Relaxed surfaces of LaSiNi2 (Cmcm)

Miller indices refer to the conventional cell with roughly a = 4.1 Å, b = 16.5 Å, c = 4.0 Å. A slab's termination, or an adsorbate's site, needn't be the most stable one. Unless it was free, the lattice is the bulk crystal's, which may come from another functional.

A (150) slab (8 La, 16 Ni and 8 Si atoms), relaxed in r2SCAN:
32
Lattice="3.9812 0 0 0 13.2284 0 0 0 24.8137" pbc="T T F"
Ni 2.986 10.604 8.205
Ni 0.995 5.116 8.373
Si 2.986 12.827 8.374
La 0.995 1.992 8.519
La 2.986 7.27 8.474
Si 0.995 9.725 8.709
Ni 2.986 4.099 9.102
Ni 0.995 12.01 9.133
Ni 0.995 8.075 10.414
Ni 2.986 0.356 10.499
Si 2.986 2.597 10.864
La 0.995 5.029 11.126
La 2.986 10.332 11.08
Si 0.995 12.782 11.309
Ni 2.986 7.221 11.633
Ni 0.995 1.834 11.777
Ni 2.986 3.401 13.037
Ni 0.995 11.243 13.181
Si 2.986 5.682 13.505
La 2.986 0.207 13.688
La 0.995 8.132 13.734
Si 0.995 2.638 13.95
Ni 0.995 4.88 14.315
Ni 2.986 10.389 14.4
Ni 0.995 1.137 15.712
Ni 2.986 6.454 15.681
Si 2.986 8.739 16.105
La 2.986 3.243 16.295
La 0.995 11.194 16.34
Ni 2.986 0.119 16.441
Si 0.995 5.637 16.44
Ni 0.995 7.86 16.609

A (010) slab (4 La, 8 Ni and 4 Si atoms), relaxed in r2SCAN:
16
Lattice="3.9812 0 0 0 4.0353 0 0 0 31.314" pbc="T T F"
Ni 0.995 0 8.016
La 2.986 2.018 8.762
Si 0.995 0 10.251
Ni 0.995 2.018 11.338
Ni 2.986 0 11.375
Si 2.986 2.018 12.516
La 0.995 0 13.899
Ni 2.986 2.018 14.924
Ni 0.995 2.018 16.39
La 2.986 0 17.415
Si 0.995 2.018 18.798
Ni 0.995 0 19.939
Ni 2.986 2.018 19.976
Si 2.986 0 21.063
La 0.995 2.018 22.552
Ni 2.986 0 23.298

A (061) slab (10 La, 20 Ni and 10 Si atoms), relaxed in r2SCAN:
40
Lattice="4.0353 0 0 2.0176 14.6926 0 0 0 26.0336" pbc="T T F"
La 2.018 1.987 8.125
Si 4.035 4.383 8.133
Ni 4.035 6.625 8.19
Ni 2.018 14.491 8.548
La 4.035 9.932 8.637
Ni 2.018 12.124 8.635
Si 2.018 7.446 8.73
Ni 2.018 5.107 8.913
Ni 4.035 3.444 10.204
La 4.035 13.441 10.325
Si 4.035 1.183 10.363
Ni 2.018 8.828 10.622
Ni 2.018 11.206 10.737
La 4.035 6.572 11.024
Si 2.018 4.124 11.05
Ni 2.018 1.804 11.273
Ni 4.035 0.198 12.474
Si 2.018 12.586 12.643
La 4.035 10.168 12.669
Ni 2.018 5.494 13.044
Ni 2.018 7.967 12.99
Si 2.018 0.876 13.391
La 4.035 3.293 13.365
Ni 4.035 13.264 13.56
Ni 2.018 11.657 14.76
La 4.035 6.89 15.01
Si 2.018 9.337 14.984
Ni 2.018 2.255 15.297
Ni 2.018 4.633 15.412
La 4.035 0.02 15.709
Si 4.035 12.278 15.671
Ni 4.035 10.017 15.83
Ni 2.018 8.355 17.121
Si 2.018 6.015 17.304
Ni 2.018 1.337 17.399
La 4.035 3.53 17.396
Ni 4.035 13.663 17.485
Ni 4.035 6.836 17.843
Si 4.035 9.078 17.9
La 2.018 11.474 17.909

A (130) slab (8 La, 16 Ni and 8 Si atoms), relaxed in r2SCAN:
32
Lattice="3.9812 0 0 0 10.4813 0 0 0 28.4988" pbc="T T F"
Si 2.986 0.843 7.935
Ni 0.995 0.305 8.729
La 0.995 3.23 8.67
Ni 0.995 6.265 9.281
La 2.986 8.446 9.659
Ni 2.986 5.111 9.758
Ni 2.986 1.17 10.227
Si 0.995 0.182 10.931
Si 2.986 3.255 11.131
Ni 0.995 2.283 11.808
La 0.995 5.57 11.93
Ni 0.995 8.652 12.038
Ni 2.986 7.571 12.93
La 2.986 0.234 13.322
Ni 2.986 3.507 13.413
Si 0.995 2.543 14.11
Si 2.986 5.618 14.389
Ni 0.995 4.654 15.086
La 0.995 7.927 15.177
Ni 0.995 0.59 15.569
Ni 2.986 9.99 16.461
La 2.986 2.591 16.568
Ni 2.986 5.878 16.69
Si 0.995 4.907 17.368
Si 2.986 7.979 17.568
Ni 0.995 6.991 18.272
Ni 0.995 3.05 18.741
La 0.995 10.197 18.84
Ni 2.986 1.896 19.218
La 2.986 4.931 19.829
Ni 2.986 7.856 19.769
Si 0.995 7.318 20.564

A (170) slab (10 La, 20 Ni and 10 Si atoms), relaxed in r2SCAN:
40
Lattice="3.9812 0 0 0 16.5134 0 0 0 25.1939" pbc="T T F"
La 0.995 15.628 7.907
Si 2.986 13.291 8.075
Ni 2.986 1.194 8.157
Ni 2.986 11.071 8.252
Si 0.995 10.288 8.887
La 2.986 7.818 8.983
Ni 0.995 12.609 8.957
Ni 0.995 5.727 9.202
La 0.995 2.643 9.763
Si 2.986 0.134 10.13
Ni 2.986 4.809 10.102
Ni 2.986 14.369 10.067
Ni 0.995 8.916 10.806
Si 0.995 13.723 11.001
La 2.986 11.263 11.133
Ni 0.995 16.06 11.111
La 0.995 5.995 11.944
Ni 2.986 1.274 12.111
Si 2.986 3.552 12.061
Ni 2.986 8.252 12.116
Si 0.995 0.642 13.133
Ni 0.995 2.92 13.083
Ni 0.995 12.456 13.078
La 2.986 14.712 13.25
Ni 2.986 4.648 14.083
La 0.995 9.444 14.061
Si 2.986 6.985 14.193
Ni 2.986 11.792 14.387
Si 0.995 4.06 15.063
Ni 0.995 6.338 15.127
Ni 0.995 15.899 15.092
La 2.986 1.551 15.43
Ni 2.986 14.98 15.992
Ni 2.986 8.098 16.237
La 0.995 12.89 16.211
Si 2.986 10.419 16.307
Ni 0.995 9.636 16.942
Ni 0.995 3 17.037
Si 0.995 7.417 17.119
La 2.986 5.08 17.287
